Relaxed structures: Y6AlGaN2

Shear strain was applied to Y6AlGaN2 between [110] and [001]. The strain is the decrease of the right angle between them, in hundredths of a radian. Only the atoms relaxed in the strained cells.

Y6AlGaN2 (Fm-3m), relaxed in LDA (Quantum ESPRESSO):
{"group": "Fm-3m", "cell": {"a": 9.334}, "sites": [["Al", "4a", 0, 0, 0], ["Ga", "4b", 0, 0, 0.5], ["N", "8c", 0.25, 0.25, 0.25], ["Y", "24d", 0, 0.25, 0.25]]}

Y6AlGaN2 (Fm-3m), relaxed in r2SCAN+SOC (our DFT code):
{"group": "Fm-3m", "cell": {"a": 9.505}, "sites": [["Al", "4a", 0, 0, 0], ["Ga", "4b", 0, 0, 0.5], ["N", "8c", 0.25, 0.25, 0.25], ["Y", "24d", 0, 0.25, 0.25]]}

Y6AlGaN2 (Fm-3m), relaxed in TM (VASP):
{"group": "Fm-3m", "cell": {"a": 9.474}, "sites": [["Al", "4a", 0, 0, 0], ["Ga", "4b", 0, 0, 0.5], ["N", "8c", 0.25, 0.25, 0.25], ["Y", "24d", 0, 0.25, 0.25]]}

Y6AlGaN2 (Fm-3m), +2.25% shear strain between [110] and [001], relaxed in r2SCAN (our DFT code):
{"group": "C2/m", "cell": {"a": 11.519, "b": 6.722, "c": 6.722, "beta": 124.4}, "sites": [["Al", "2a", 0, 0, 0], ["Ga", "2d", 0, 0.5, 0.5], ["N", "4i", 0.25, 0, 0.75], ["Y", "2b", 0, 0.5, 0], ["Y", "2c", 0, 0, 0.5], ["Y", "4e", 0.25, 0.25, 0], ["Y", "4f", 0.25, 0.25, 0.5]]}

Y6AlGaN2 (Fm-3m), +2.25% shear strain between [110] and [001], relaxed in PBEsol (our DFT code):
{"group": "C2/m", "cell": {"a": 11.413, "b": 6.66, "c": 6.661, "beta": 124.4}, "sites": [["Al", "2a", 0, 0, 0], ["Ga", "2d", 0, 0.5, 0.5], ["N", "4i", 0.25, 0, 0.75], ["Y", "2b", 0, 0.5, 0], ["Y", "2c", 0, 0, 0.5], ["Y", "4e", 0.25, 0.25, 0], ["Y", "4f", 0.25, 0.25, 0.5]]}

Y6AlGaN2 (Fm-3m), +2.25% shear strain between [110] and [001], relaxed in r2SCAN+SOC (our DFT code):
{"group": "C2/m", "cell": {"a": 11.518, "b": 6.721, "c": 6.722, "beta": 124.4}, "sites": [["Al", "2a", 0, 0, 0], ["Ga", "2d", 0, 0.5, 0.5], ["N", "4i", 0.25, 0, 0.75], ["Y", "2b", 0, 0.5, 0], ["Y", "2c", 0, 0, 0.5], ["Y", "4e", 0.25, 0.25, 0], ["Y", "4f", 0.25, 0.25, 0.5]]}

Y6AlGaN2 (Fm-3m), +2.25% shear strain between [110] and [001], relaxed in TM (VASP):
{"group": "C2/m", "cell": {"a": 11.481, "b": 6.699, "c": 6.7, "beta": 124.4}, "sites": [["Al", "2a", 0, 0, 0], ["Ga", "2d", 0, 0.5, 0.5], ["N", "4i", 0.25, 0.5, 0.25], ["Y", "2b", 0, 0.5, 0], ["Y", "2c", 0, 0, 0.5], ["Y", "4e", 0.25, 0.25, 0], ["Y", "4f", 0.25, 0.25, 0.5]]}

Y6AlGaN2 (Fm-3m), +2.25% shear strain between [110] and [001], relaxed in HSE06 (our DFT code):
{"group": "C2/m", "cell": {"a": 11.502, "b": 6.712, "c": 6.712, "beta": 124.4}, "sites": [["Al", "2a", 0, 0, 0], ["Ga", "2d", 0, 0.5, 0.5], ["N", "4i", 0.25, 0, 0.75], ["Y", "2b", 0, 0.5, 0], ["Y", "2c", 0, 0, 0.5], ["Y", "4e", 0.25, 0.25, 0], ["Y", "4f", 0.25, 0.25, 0.5]]}

Y6AlGaN2 (Fm-3m), +2.25% shear strain between [110] and [001], relaxed in LDA (CP2K):
{"group": "C2/m", "cell": {"a": 11.293, "b": 6.59, "c": 6.59, "beta": 124.4}, "sites": [["Al", "2a", 0, 0, 0], ["Ga", "2d", 0, 0.5, 0.5], ["N", "4i", 0.25, 0, 0.75], ["Y", "2b", 0, 0.5, 0], ["Y", "2c", 0, 0, 0.5], ["Y", "4e", 0.25, 0.25, 0], ["Y", "4f", 0.25, 0.25, 0.5]]}

Y6AlGaN2 (Fm-3m), +4.5% shear strain between [110] and [001], relaxed in r2SCAN (our DFT code):
{"group": "C2/m", "cell": {"a": 11.396, "b": 6.722, "c": 6.724, "beta": 123.54}, "sites": [["Al", "2a", 0, 0, 0], ["Ga", "2d", 0, 0.5, 0.5], ["N", "4i", 0.25, 0, 0.75], ["Y", "2b", 0, 0.5, 0], ["Y", "2c", 0, 0, 0.5], ["Y", "4e", 0.25, 0.25, 0], ["Y", "4f", 0.25, 0.25, 0.5]]}

Y6AlGaN2 (Fm-3m), +4.5% shear strain between [110] and [001], relaxed in PBEsol (our DFT code):
{"group": "C2/m", "cell": {"a": 11.291, "b": 6.66, "c": 6.662, "beta": 123.54}, "sites": [["Al", "2a", 0, 0, 0], ["Ga", "2d", 0, 0.5, 0.5], ["N", "4i", 0.25, 0, 0.75], ["Y", "2b", 0, 0.5, 0], ["Y", "2c", 0, 0, 0.5], ["Y", "4e", 0.25, 0.25, 0], ["Y", "4f", 0.25, 0.25, 0.5]]}

Y6AlGaN2 (Fm-3m), +4.5% shear strain between [110] and [001], relaxed in r2SCAN+SOC (our DFT code):
{"group": "C2/m", "cell": {"a": 11.395, "b": 6.721, "c": 6.723, "beta": 123.54}, "sites": [["Al", "2a", 0, 0, 0], ["Ga", "2d", 0, 0.5, 0.5], ["N", "4i", 0.25, 0, 0.75], ["Y", "2b", 0, 0.5, 0], ["Y", "2c", 0, 0, 0.5], ["Y", "4e", 0.25, 0.25, 0], ["Y", "4f", 0.25, 0.25, 0.5]]}

Y6AlGaN2 (Fm-3m), +4.5% shear strain between [110] and [001], relaxed in TM (VASP):
{"group": "C2/m", "cell": {"a": 11.358, "b": 6.699, "c": 6.701, "beta": 123.54}, "sites": [["Al", "2a", 0, 0, 0], ["Ga", "2d", 0, 0.5, 0.5], ["N", "4i", 0.25, 0, 0.75], ["Y", "2b", 0, 0.5, 0], ["Y", "2c", 0, 0, 0.5], ["Y", "4e", 0.25, 0.25, 0], ["Y", "4f", 0.25, 0.25, 0.5]]}

Y6AlGaN2 (Fm-3m), +4.5% shear strain between [110] and [001], relaxed in HSE06 (our DFT code):
{"group": "C2/m", "cell": {"a": 11.379, "b": 6.712, "c": 6.713, "beta": 123.54}, "sites": [["Al", "2a", 0, 0, 0], ["Ga", "2d", 0, 0.5, 0.5], ["N", "4i", 0.25, 0, 0.7501], ["Y", "2b", 0, 0.5, 0], ["Y", "2c", 0, 0, 0.5], ["Y", "4e", 0.25, 0.25, 0], ["Y", "4f", 0.25, 0.25, 0.5]]}

Y6AlGaN2 (Fm-3m), +4.5% shear strain between [110] and [001], relaxed in LDA (CP2K):
{"group": "C2/m", "cell": {"a": 11.172, "b": 6.59, "c": 6.592, "beta": 123.54}, "sites": [["Al", "2a", 0, 0, 0], ["Ga", "2d", 0, 0.5, 0.5], ["N", "4i", 0.25, 0, 0.75], ["Y", "2b", 0, 0.5, 0], ["Y", "2c", 0, 0, 0.5], ["Y", "4e", 0.25, 0.25, 0], ["Y", "4f", 0.25, 0.25, 0.5]]}

Y6AlGaN2 (Fm-3m), +6.75% shear strain between [110] and [001], relaxed in r2SCAN (our DFT code):
{"group": "C2/m", "cell": {"a": 11.273, "b": 6.722, "c": 6.726, "beta": 122.67}, "sites": [["Al", "2a", 0, 0, 0], ["Ga", "2d", 0, 0.5, 0.5], ["N", "4i", 0.25, 0, 0.75], ["Y", "2b", 0, 0.5, 0], ["Y", "2c", 0, 0, 0.5], ["Y", "4e", 0.25, 0.25, 0], ["Y", "4f", 0.25, 0.25, 0.5]]}

Y6AlGaN2 (Fm-3m), +6.75% shear strain between [110] and [001], relaxed in PBEsol (our DFT code):
{"group": "C2/m", "cell": {"a": 11.169, "b": 6.66, "c": 6.664, "beta": 122.67}, "sites": [["Al", "2a", 0, 0, 0], ["Ga", "2d", 0, 0.5, 0.5], ["N", "4i", 0.25, 0, 0.75], ["Y", "2b", 0, 0.5, 0], ["Y", "2c", 0, 0, 0.5], ["Y", "4e", 0.25, 0.25, 0], ["Y", "4f", 0.25, 0.25, 0.5]]}

Y6AlGaN2 (Fm-3m), +6.75% shear strain between [110] and [001], relaxed in LDA (Quantum ESPRESSO):
{"group": "C2/m", "cell": {"a": 11.07, "b": 6.601, "c": 6.604, "beta": 122.67}, "sites": [["Al", "2a", 0, 0, 0], ["Ga", "2d", 0, 0.5, 0.5], ["N", "4i", 0.25, 0, 0.75], ["Y", "2b", 0, 0.5, 0], ["Y", "2c", 0, 0, 0.5], ["Y", "4e", 0.25, 0.25, 0], ["Y", "4f", 0.25, 0.25, 0.5]]}

Y6AlGaN2 (Fm-3m), +6.75% shear strain between [110] and [001], relaxed in r2SCAN+SOC (our DFT code):
{"group": "C2/m", "cell": {"a": 11.272, "b": 6.721, "c": 6.725, "beta": 122.67}, "sites": [["Al", "2a", 0, 0, 0], ["Ga", "2d", 0, 0.5, 0.5], ["N", "4i", 0.25, 0, 0.7501], ["Y", "2b", 0, 0.5, 0], ["Y", "2c", 0, 0, 0.5], ["Y", "4e", 0.25, 0.25, 0], ["Y", "4f", 0.25, 0.25, 0.5]]}

Y6AlGaN2 (Fm-3m), +6.75% shear strain between [110] and [001], relaxed in TM (VASP):
{"group": "C2/m", "cell": {"a": 11.235, "b": 6.699, "c": 6.703, "beta": 122.67}, "sites": [["Al", "2a", 0, 0, 0], ["Ga", "2d", 0, 0.5, 0.5], ["N", "4i", 0.25, 0, 0.75], ["Y", "2b", 0, 0.5, 0], ["Y", "2c", 0, 0, 0.5], ["Y", "4e", 0.25, 0.25, 0], ["Y", "4f", 0.25, 0.25, 0.5]]}

Y6AlGaN2 (Fm-3m), +6.75% shear strain between [110] and [001], relaxed in HSE06 (our DFT code):
{"group": "C2/m", "cell": {"a": 11.256, "b": 6.712, "c": 6.716, "beta": 122.67}, "sites": [["Al", "2a", 0, 0, 0], ["Ga", "2d", 0, 0.5, 0.5], ["N", "4i", 0.25, 0, 0.7501], ["Y", "2b", 0, 0.5, 0], ["Y", "2c", 0, 0, 0.5], ["Y", "4e", 0.25, 0.25, 0], ["Y", "4f", 0.25, 0.25, 0.5]]}

Y6AlGaN2 (Fm-3m), +6.75% shear strain between [110] and [001], relaxed in HISS (our DFT code):
{"group": "C2/m", "cell": {"a": 11.245, "b": 6.705, "c": 6.709, "beta": 122.67}, "sites": [["Al", "2a", 0, 0, 0], ["Ga", "2d", 0, 0.5, 0.5], ["N", "4i", 0.25, 0, 0.7501], ["Y", "2b", 0, 0.5, 0], ["Y", "2c", 0, 0, 0.5], ["Y", "4e", 0.25, 0.25, 0], ["Y", "4f", 0.25, 0.25, 0.5]]}
